Relaxed structures from a DFT study of SiMe3F adsorbed on bare C54-TiSi2(001)

They can include metastable forms and reference structures, such as a clean host or a free molecule. Learned potentials proposed many of the starting structures, and made any amorphous part.

A slab (C3FH9Si65Ti32), relaxed in rev-vdW-DF2 with the first 48 atoms held:
110
Lattice="12.6175 0 0 -1.7729 12.5619 0 0 0 27.1512" pbc="T T F"
Si 4.99 0.255 5.028
Ti 2.255 0.785 5.028
Si 12.138 1.314 5.028
Si 9.5 1.826 5.028
Ti 6.765 2.355 5.028
Si 4.03 2.885 5.028
Si 1.392 3.396 5.028
Ti 11.275 3.926 5.028
Si 8.541 4.455 5.028
Si 5.902 4.967 5.028
Ti 3.168 5.496 5.028
Si 0.432 6.026 5.028
Si 10.412 6.536 5.028
Ti 7.678 7.066 5.028
Si 4.942 7.595 5.028
Si 2.305 8.107 5.028
Ti -0.43 8.636 5.028
Si 9.453 9.166 5.028
Si 6.814 9.677 5.028
Ti 4.08 10.207 5.028
Si 1.344 10.736 5.028
Si -1.293 11.247 5.028
Ti 8.59 11.777 5.028
Si 5.855 12.306 5.028
Ti 0 0 7.167
Si 9.883 0.53 7.167
Si 7.244 1.041 7.167
Ti 4.51 1.571 7.167
Si 1.775 2.1 7.167
Si 11.755 2.611 7.167
Ti 9.02 3.141 7.167
Si 6.285 3.67 7.167
Si 3.647 4.181 7.167
Ti 0.912 4.71 7.167
Si 10.795 5.24 7.167
Si 8.157 5.751 7.167
Ti 5.422 6.281 7.167
Si 2.688 6.811 7.167
Si 0.049 7.322 7.167
Ti 9.932 7.852 7.167
Si 7.197 8.381 7.167
Si 4.559 8.892 7.167
Ti 1.825 9.421 7.167
Si -0.91 9.951 7.167
Si 9.069 10.462 7.167
Ti 6.334 10.992 7.167
Si 3.6 11.521 7.167
Si 0.961 12.032 7.167
Ti 6.312 0 9.301
Si 3.563 0.577 9.34
Si 0.907 1.081 9.332
Si 8.113 2.073 9.312
Si 5.454 2.559 9.337
Ti 2.714 3.14 9.294
Si 9.938 4.211 9.308
Si 4.512 5.218 9.312
Si 1.854 5.704 9.338
Ti -0.884 6.28 9.3
Si 8.99 6.859 9.34
Si 6.332 7.352 9.314
Si 0.913 8.357 9.318
Si 10.877 8.842 9.339
Ti 8.132 9.42 9.3
Si 5.389 10 9.339
Si 2.736 10.492 9.315
Si 9.944 11.489 9.31
Si 7.277 11.982 9.338
Ti 10.816 1.572 9.397
Si -0.024 3.707 9.37
Ti 7.22 4.712 9.392
Ti 3.624 7.852 9.393
Ti 0.026 10.992 9.381
Si 11.318 0.033 11.446
Ti 8.637 0.745 11.435
Si 10.268 3.084 11.439
Ti 5.058 3.893 11.433
Ti 9.402 5.537 11.444
Ti 1.443 7.028 11.442
Ti 5.796 8.679 11.443
Ti 10.465 10.162 11.445
Ti 2.2 11.817 11.447
Si 5.87 1.188 11.54
Si 3.191 1.944 11.509
Ti 0.411 2.395 11.537
Si 7.729 3.197 11.464
Si 2.292 4.365 11.502
Si -0.462 5.104 11.538
Si 6.703 6.227 11.461
Si 4.156 6.345 11.465
Si 11.293 7.493 11.525
Si 8.57 8.222 11.532
Si 3.09 9.359 11.462
Si 0.547 9.5 11.466
Si 7.692 10.614 11.533
Si 4.962 11.364 11.534
Si -0.507 12.464 11.451
F 0.203 2.367 13.68
H 3.029 1.59 14.645
H 2.186 4.535 14.676
H 1.883 0.31 15.121
H 0.523 5.002 15.11
Si 0.824 2.547 15.232
C 2.224 1.331 15.351
C 1.352 4.323 15.362
H 11.644 1.093 16.119
H 11.147 2.804 16.128
C 11.989 2.119 16.312
H 2.647 1.33 16.368
H 1.683 4.55 16.388
H 12.257 2.192 17.377

A slab (C3FH9Si65Ti32), relaxed in vdW-DF2 with the first 48 atoms held:
110
Lattice="12.8861 0 0 -1.8106 12.8293 0 0 0 27.729" pbc="T T F"
Si 5.096 0.261 5.135
Ti 2.303 0.802 5.135
Si 12.396 1.342 5.135
Si 9.702 1.865 5.135
Ti 6.909 2.405 5.135
Si 4.116 2.946 5.135
Si 1.421 3.468 5.135
Ti 11.515 4.009 5.135
Si 8.722 4.55 5.135
Si 6.028 5.072 5.135
Ti 3.235 5.613 5.135
Si 0.442 6.154 5.135
Si 10.634 6.676 5.135
Ti 7.841 7.217 5.135
Si 5.048 7.757 5.135
Si 2.354 8.28 5.135
Ti -0.44 8.82 5.135
Si 9.654 9.361 5.135
Si 6.959 9.883 5.135
Ti 4.166 10.424 5.135
Si 1.373 10.964 5.135
Si -1.321 11.486 5.135
Ti 8.773 12.027 5.135
Si 5.979 12.568 5.135
Ti 0 0 7.319
Si 10.093 0.541 7.319
Si 7.399 1.063 7.319
Ti 4.606 1.604 7.319
Si 1.813 2.144 7.319
Si 12.005 2.666 7.319
Ti 9.212 3.207 7.319
Si 6.419 3.749 7.319
Si 3.725 4.27 7.319
Ti 0.931 4.811 7.319
Si 11.025 5.352 7.319
Si 8.331 5.873 7.319
Ti 5.538 6.415 7.319
Si 2.745 6.956 7.319
Si 0.05 7.478 7.319
Ti 10.144 8.019 7.319
Si 7.35 8.559 7.319
Si 4.656 9.081 7.319
Ti 1.864 9.622 7.319
Si -0.929 10.163 7.319
Si 9.262 10.685 7.319
Ti 6.469 11.226 7.319
Si 3.677 11.766 7.319
Si 0.982 12.288 7.319
Si 10.049 4.35 9.425
Si 3.595 0.641 9.478
Ti 10.997 1.629 9.534
Si 8.232 2.198 9.525
Si 5.619 2.634 9.51
Ti 2.78 3.22 9.451
Si 0.114 3.664 9.477
Si 4.582 5.401 9.476
Si 9.161 7.054 9.484
Si 6.485 7.433 9.503
Si 11.18 9.014 9.52
Si 5.617 10.165 9.504
Si 2.683 10.773 9.453
Si 10.232 11.732 9.461
Si 7.254 12.343 9.474
Si 0.883 1.018 9.565
Ti 7.392 4.804 9.578
Si 1.855 5.788 9.596
Ti -0.891 6.365 9.611
Ti 3.667 8.039 9.554
Si 0.907 8.574 9.577
Ti 8.29 9.659 9.568
Ti 0.048 11.194 9.566
Ti 4.588 12.806 9.609
Si 11.409 3.753 11.345
Si 4.043 10.322 11.428
Si 8.872 12.332 11.385
Ti 5.119 4.056 11.544
Ti 8.471 0.738 11.635
Ti 9.623 5.723 11.599
Si 4.16 6.533 11.642
Ti 6.08 8.789 11.606
Ti 10.605 10.382 11.62
Ti 2.125 12.207 11.608
Si 3.304 2.095 11.746
Ti 0.677 2.36 11.745
Si 6.702 6.253 11.689
Ti 1.331 7.08 11.7
Si 8.93 8.221 11.704
Si -0.744 12.55 11.688
Si 5.734 1.554 11.776
Si 8.776 3.28 11.753
Si 2.429 4.442 11.795
Si 11.454 7.945 11.776
Si 1.384 9.711 11.755
Si 8.07 10.283 12.509
Si -0.788 5.821 12.559
Si 4.595 12.344 12.702
F 0.252 2.312 13.874
H 10.694 0.521 14.507
H 10.2 2.211 14.701
C 10.773 1.398 15.156
H -1.133 12.455 15.259
Si 12.56 1.887 15.413
C 0.776 0.471 15.947
H 1.826 0.772 15.963
H 12.213 4.279 15.962
H 10.302 1.149 16.112
C -0.108 3.456 16.409
H 0.943 3.752 16.45
H 0.508 0.125 16.949
H -0.461 3.321 17.435

A slab (C3FH9Si65Ti32), relaxed in optB88-vdW with the first 48 atoms held:
110
Lattice="12.6778 0 0 -1.7814 12.6219 0 0 0 27.2808" pbc="T T F"
Si 5.014 0.257 5.052
Ti 2.265 0.789 5.052
Si 12.195 1.321 5.052
Si 9.545 1.835 5.052
Ti 6.797 2.366 5.052
Si 4.05 2.899 5.052
Si 1.398 3.412 5.052
Ti 11.329 3.945 5.052
Si 8.581 4.476 5.052
Si 5.93 4.99 5.052
Ti 3.183 5.522 5.052
Si 0.434 6.054 5.052
Si 10.462 6.568 5.052
Ti 7.714 7.1 5.052
Si 4.966 7.632 5.052
Si 2.316 8.146 5.052
Ti -0.433 8.677 5.052
Si 9.498 9.21 5.052
Si 6.847 9.723 5.052
Ti 4.099 10.256 5.052
Si 1.351 10.787 5.052
Si -1.299 11.3 5.052
Ti 8.631 11.833 5.052
Si 5.883 12.365 5.052
Ti 0 0 7.201
Si 9.93 0.532 7.201
Si 7.279 1.046 7.201
Ti 4.532 1.578 7.201
Si 1.783 2.11 7.201
Si 11.811 2.623 7.201
Ti 9.063 3.156 7.201
Si 6.315 3.688 7.201
Si 3.665 4.201 7.201
Ti 0.916 4.733 7.201
Si 10.847 5.265 7.201
Si 8.196 5.779 7.201
Ti 5.448 6.311 7.201
Si 2.701 6.843 7.201
Si 0.049 7.357 7.201
Ti 9.98 7.889 7.201
Si 7.231 8.421 7.201
Si 4.581 8.934 7.201
Ti 1.834 9.466 7.201
Si -0.914 9.999 7.201
Si 9.113 10.512 7.201
Ti 6.364 11.045 7.201
Si 3.617 11.576 7.201
Si 0.966 12.089 7.201
Ti 6.342 0.004 9.338
Ti 2.725 3.153 9.329
Si 9.982 4.23 9.346
Ti -0.887 6.313 9.335
Ti 8.17 9.461 9.337
Si 9.998 11.546 9.349
Si 3.575 0.593 9.375
Si 0.906 1.093 9.373
Ti 10.868 1.58 9.441
Si 8.156 2.08 9.355
Si 5.482 2.565 9.368
Si -0.023 3.732 9.417
Ti 7.255 4.736 9.447
Si 4.539 5.246 9.352
Si 1.864 5.722 9.383
Si 9.032 6.898 9.371
Si 6.357 7.393 9.357
Ti 3.641 7.889 9.438
Si 0.923 8.392 9.36
Si 10.933 8.873 9.37
Si 5.417 10.056 9.383
Si 2.742 10.543 9.353
Ti 0.026 11.044 9.44
Si 7.307 12.032 9.384
Ti 8.67 0.733 11.47
Si 10.328 3.123 11.484
Si 7.799 3.19 11.519
Ti 5.11 3.911 11.457
Ti 9.423 5.563 11.468
Si 4.162 6.344 11.517
Si 6.7 6.286 11.517
Ti 1.454 7.047 11.478
Ti 5.828 8.742 11.477
Si 3.133 9.447 11.512
Si 0.597 9.517 11.521
Ti 10.542 10.204 11.466
Ti 2.175 11.878 11.469
Si -0.567 12.548 11.501
Si 9.549 12.61 11.499
Si 5.864 1.204 11.59
Si 3.221 1.966 11.566
Ti 0.415 2.419 11.57
Si 2.337 4.337 11.581
Si -0.507 5.196 11.623
Si 11.329 7.54 11.574
Si 8.64 8.242 11.579
Si 7.796 10.578 11.64
Si 4.922 11.499 11.637
F 0.157 2.404 13.71
H 2.008 4.67 14.739
H 2.964 1.75 14.769
H 0.32 5.07 15.114
H 1.856 0.442 15.236
Si 0.713 2.634 15.278
C 1.165 4.431 15.4
C 2.154 1.475 15.457
H 11.618 1.128 16.119
H 11.061 2.814 16.082
C 11.916 2.166 16.311
H 1.452 4.684 16.43
H 2.549 1.504 16.481
H 12.137 2.263 17.381

The free adsorbate (C3FH9Si), relaxed in optB88-vdW:
14
C3FH9Si
Si 0.298 0.236 0.205
C 1.06 -0.343 -1.399
H 1.355 0.505 -2.027
H 0.35 -0.953 -1.971
H 1.953 -0.954 -1.216
C -0.131 -1.196 1.323
H 0.75 -1.815 1.532
H -0.532 -0.846 2.282
H -0.889 -1.84 0.859
C -1.174 1.346 -0.092
H -1.586 1.722 0.852
H -1.974 0.803 -0.612
H -0.901 2.211 -0.709
F 1.421 1.126 0.974

A slab (C3FH9Si65Ti32), relaxed in rev-vdW-DF2 with the first 48 atoms held:
110
Lattice="12.6175 0 0 -1.7729 12.5619 0 0 0 27.1512" pbc="T T F"
Si 4.99 0.255 5.028
Ti 2.255 0.785 5.028
Si 12.138 1.314 5.028
Si 9.5 1.826 5.028
Ti 6.765 2.355 5.028
Si 4.03 2.885 5.028
Si 1.392 3.396 5.028
Ti 11.275 3.926 5.028
Si 8.541 4.455 5.028
Si 5.902 4.967 5.028
Ti 3.168 5.496 5.028
Si 0.432 6.026 5.028
Si 10.412 6.536 5.028
Ti 7.678 7.066 5.028
Si 4.942 7.595 5.028
Si 2.305 8.107 5.028
Ti -0.43 8.636 5.028
Si 9.453 9.166 5.028
Si 6.814 9.677 5.028
Ti 4.08 10.207 5.028
Si 1.344 10.736 5.028
Si -1.293 11.247 5.028
Ti 8.59 11.777 5.028
Si 5.855 12.306 5.028
Ti 0 0 7.167
Si 9.883 0.53 7.167
Si 7.244 1.041 7.167
Ti 4.51 1.571 7.167
Si 1.775 2.1 7.167
Si 11.755 2.611 7.167
Ti 9.02 3.141 7.167
Si 6.285 3.67 7.167
Si 3.647 4.181 7.167
Ti 0.912 4.71 7.167
Si 10.795 5.24 7.167
Si 8.157 5.751 7.167
Ti 5.422 6.281 7.167
Si 2.688 6.811 7.167
Si 0.049 7.322 7.167
Ti 9.932 7.852 7.167
Si 7.197 8.381 7.167
Si 4.559 8.892 7.167
Ti 1.825 9.421 7.167
Si -0.91 9.951 7.167
Si 9.069 10.462 7.167
Ti 6.334 10.992 7.167
Si 3.6 11.521 7.167
Si 0.961 12.032 7.167
Si 3.6 0.5 9.345
Si 0.934 1.042 9.319
Ti 10.802 1.575 9.304
Si 8.07 2.148 9.328
Si 5.412 2.632 9.305
Ti 2.712 3.141 9.347
Si -0.018 3.657 9.316
Si 9.963 4.15 9.342
Ti 7.222 4.705 9.296
Si 4.486 5.263 9.335
Si 1.839 5.747 9.312
Si 9.015 6.787 9.297
Ti 3.621 7.838 9.3
Si 0.912 8.382 9.301
Si 10.848 8.886 9.308
Si 5.407 9.918 9.339
Si 9.902 11.571 9.332
Si 7.244 12.043 9.326
Ti -0.885 6.279 9.359
Si 6.359 7.288 9.367
Ti 8.142 9.443 9.433
Si 2.764 10.445 9.37
Ti 0.013 10.998 9.368
Ti 4.546 12.552 9.369
Ti 8.502 0.826 11.425
Si 5.797 1.478 11.411
Si 3.194 1.716 11.444
Si 2.207 4.563 11.445
Si -0.374 4.86 11.442
Ti 1.36 7.067 11.436
Si 8.664 7.921 11.401
Si 0.584 9.555 11.413
Ti 10.422 10.233 11.405
Si 5.153 11.13 11.428
Si 11.189 0.309 11.518
Ti 0.474 2.362 11.461
Si 10.363 2.796 11.516
Si 7.703 3.476 11.504
Ti 4.907 3.926 11.457
Ti 9.532 5.477 11.453
Si 6.759 5.9 11.515
Si 4.09 6.548 11.469
Si 11.241 7.731 11.458
Ti 5.878 8.572 11.541
Si 3.2 9.115 11.48
Si -0.559 12.422 11.451
Si 7.742 10.873 11.665
Ti 2.307 11.753 11.658
F 2.365 11.734 13.474
H 6.688 7.897 13.731
H 5.343 9.136 13.757
Si 7.616 10.279 13.955
C 6.348 8.864 14.156
H 9.65 8.817 14.279
H 5.946 12.056 14.536
H 10.026 10.536 14.59
C 9.264 9.748 14.722
H 9.392 0.08 14.772
C 6.949 11.775 14.894
H 6.154 8.649 15.22
H 9.158 9.585 15.807
H 6.871 11.558 15.972

A slab (C3FH9Si65Ti32), relaxed in vdW-DF2 with the first 48 atoms held:
110
Lattice="12.8861 0 0 -1.8106 12.8293 0 0 0 27.729" pbc="T T F"
Si 5.096 0.261 5.135
Ti 2.303 0.802 5.135
Si 12.396 1.342 5.135
Si 9.702 1.865 5.135
Ti 6.909 2.405 5.135
Si 4.116 2.946 5.135
Si 1.421 3.468 5.135
Ti 11.515 4.009 5.135
Si 8.722 4.55 5.135
Si 6.028 5.072 5.135
Ti 3.235 5.613 5.135
Si 0.442 6.154 5.135
Si 10.634 6.676 5.135
Ti 7.841 7.217 5.135
Si 5.048 7.757 5.135
Si 2.354 8.28 5.135
Ti -0.44 8.82 5.135
Si 9.654 9.361 5.135
Si 6.959 9.883 5.135
Ti 4.166 10.424 5.135
Si 1.373 10.964 5.135
Si -1.321 11.486 5.135
Ti 8.773 12.027 5.135
Si 5.979 12.568 5.135
Ti 0 0 7.319
Si 10.093 0.541 7.319
Si 7.399 1.063 7.319
Ti 4.606 1.604 7.319
Si 1.813 2.144 7.319
Si 12.005 2.666 7.319
Ti 9.212 3.207 7.319
Si 6.419 3.749 7.319
Si 3.725 4.27 7.319
Ti 0.931 4.811 7.319
Si 11.025 5.352 7.319
Si 8.331 5.873 7.319
Ti 5.538 6.415 7.319
Si 2.745 6.956 7.319
Si 0.05 7.478 7.319
Ti 10.144 8.019 7.319
Si 7.35 8.559 7.319
Si 4.656 9.081 7.319
Ti 1.864 9.622 7.319
Si -0.929 10.163 7.319
Si 9.262 10.685 7.319
Ti 6.469 11.226 7.319
Si 3.677 11.766 7.319
Si 0.982 12.288 7.319
Si 7.45 12.286 9.424
Si 0.959 1.049 9.483
Si 8.382 2.117 9.473
Si 5.454 2.679 9.456
Si 0.101 3.719 9.473
Si 9.998 4.327 9.483
Si 4.559 5.403 9.48
Ti 11.965 6.415 9.53
Si 9.14 7.038 9.494
Si 6.496 7.42 9.502
Ti 3.705 8.002 9.537
Si 0.972 8.561 9.509
Si 11.072 9.039 9.472
Si 5.475 10.15 9.513
Ti 0.019 11.22 9.506
Si 10.118 11.821 9.498
Si 3.72 0.515 9.559
Ti 11.045 1.646 9.599
Ti 2.779 3.186 9.552
Ti 7.356 4.791 9.589
Si 1.836 5.83 9.557
Ti 8.295 9.689 9.624
Si 2.853 10.715 9.583
Ti 4.703 12.784 9.58
Si 11.52 4.143 11.325
Si 6.824 2.174 11.401
Ti 10.795 10.462 11.522
Ti 8.939 0.764 11.579
Ti 4.965 4.004 11.593
Ti 9.546 5.721 11.627
Si 11.585 7.923 11.647
Ti 5.953 8.713 11.621
Si 0.655 9.716 11.624
Si -0.393 12.796 11.638
Si 11.763 0.103 11.726
Si 3.559 1.723 11.693
Ti 0.552 2.39 11.656
Si 2.066 4.634 11.715
Si 4.065 6.422 11.727
Ti 1.418 7.22 11.662
Si 9.047 8.282 11.676
Si 5.933 11.291 11.684
Si 6.579 6.198 11.774
Ti 2.125 11.93 11.806
Si 3.464 8.647 12.217
Si 8.28 11.146 12.372
Si 7.569 4.217 12.522
Si 10.932 2.136 12.592
F 3.023 11.778 13.411
H 7.658 8.301 14.722
H 6.159 9.255 14.718
Si 8.165 10.777 14.745
H 10.447 9.74 14.993
C 7.175 9.196 15.125
H 10.534 11.497 15.207
H 6.273 12.37 15.179
H 9.641 0.365 15.363
C 9.935 10.607 15.424
C 7.295 12.26 15.554
H 7.079 9.064 16.208
H 9.921 10.475 16.511
H 7.239 12.118 16.639

A slab (C3FH9Si65Ti32), relaxed in optB88-vdW with the first 48 atoms held:
110
Lattice="12.6778 0 0 -1.7814 12.6219 0 0 0 27.2808" pbc="T T F"
Si 5.014 0.257 5.052
Ti 2.265 0.789 5.052
Si 12.195 1.321 5.052
Si 9.545 1.835 5.052
Ti 6.797 2.366 5.052
Si 4.05 2.899 5.052
Si 1.398 3.412 5.052
Ti 11.329 3.945 5.052
Si 8.581 4.476 5.052
Si 5.93 4.99 5.052
Ti 3.183 5.522 5.052
Si 0.434 6.054 5.052
Si 10.462 6.568 5.052
Ti 7.714 7.1 5.052
Si 4.966 7.632 5.052
Si 2.316 8.146 5.052
Ti -0.433 8.677 5.052
Si 9.498 9.21 5.052
Si 6.847 9.723 5.052
Ti 4.099 10.256 5.052
Si 1.351 10.787 5.052
Si -1.299 11.3 5.052
Ti 8.631 11.833 5.052
Si 5.883 12.365 5.052
Ti 0 0 7.201
Si 9.93 0.532 7.201
Si 7.279 1.046 7.201
Ti 4.532 1.578 7.201
Si 1.783 2.11 7.201
Si 11.811 2.623 7.201
Ti 9.063 3.156 7.201
Si 6.315 3.688 7.201
Si 3.665 4.201 7.201
Ti 0.916 4.733 7.201
Si 10.847 5.265 7.201
Si 8.196 5.779 7.201
Ti 5.448 6.311 7.201
Si 2.701 6.843 7.201
Si 0.049 7.357 7.201
Ti 9.98 7.889 7.201
Si 7.231 8.421 7.201
Si 4.581 8.934 7.201
Ti 1.834 9.466 7.201
Si -0.914 9.999 7.201
Si 9.113 10.512 7.201
Ti 6.364 11.045 7.201
Si 3.617 11.576 7.201
Si 0.966 12.089 7.201
Ti 10.852 1.583 9.335
Si 5.433 2.646 9.343
Ti 7.255 4.729 9.33
Si 1.841 5.779 9.347
Si 9.057 6.821 9.339
Ti 3.637 7.875 9.328
Si 0.913 8.431 9.339
Si 10.891 8.935 9.346
Si 3.625 0.491 9.379
Si 0.938 1.039 9.358
Si 8.106 2.171 9.372
Ti 2.726 3.154 9.402
Si -0.016 3.671 9.352
Si 10.008 4.16 9.388
Si 4.505 5.301 9.382
Ti 11.784 6.313 9.415
Si 6.39 7.314 9.408
Si 5.437 9.958 9.373
Si 2.787 10.482 9.42
Ti 0.013 11.051 9.406
Si 9.943 11.638 9.365
Si 7.274 12.108 9.363
Ti 4.57 12.607 9.428
Ti 8.18 9.493 9.5
Ti 10.45 10.298 11.43
Ti 8.526 0.839 11.456
Si 5.823 1.517 11.461
Si 3.227 1.676 11.48
Ti 0.49 2.368 11.492
Ti 4.907 3.949 11.489
Si 2.199 4.623 11.49
Si -0.37 4.846 11.485
Ti 9.594 5.498 11.485
Si 4.088 6.614 11.531
Ti 1.345 7.105 11.464
Si 11.282 7.818 11.509
Si 8.712 7.93 11.46
Si 3.225 9.113 11.542
Si 0.604 9.605 11.457
Si 5.218 11.149 11.467
Si -0.57 12.479 11.497
Si 11.234 0.333 11.575
Si 10.441 2.739 11.601
Si 7.728 3.534 11.577
Si 6.789 5.896 11.583
Ti 5.904 8.599 11.568
Ti 2.327 11.798 11.696
Si 7.789 10.988 11.767
F 2.435 11.77 13.514
H 6.831 8.012 13.819
H 5.453 9.199 13.855
Si 7.674 10.411 14.059
C 6.457 8.955 14.258
H 9.759 9.023 14.332
H 10.077 10.744 14.671
H 5.959 12.134 14.652
C 9.348 9.929 14.799
H 9.389 0.146 14.889
C 6.968 11.882 15.008
H 6.272 8.724 15.318
H 9.267 9.736 15.879
H 6.896 11.66 16.082
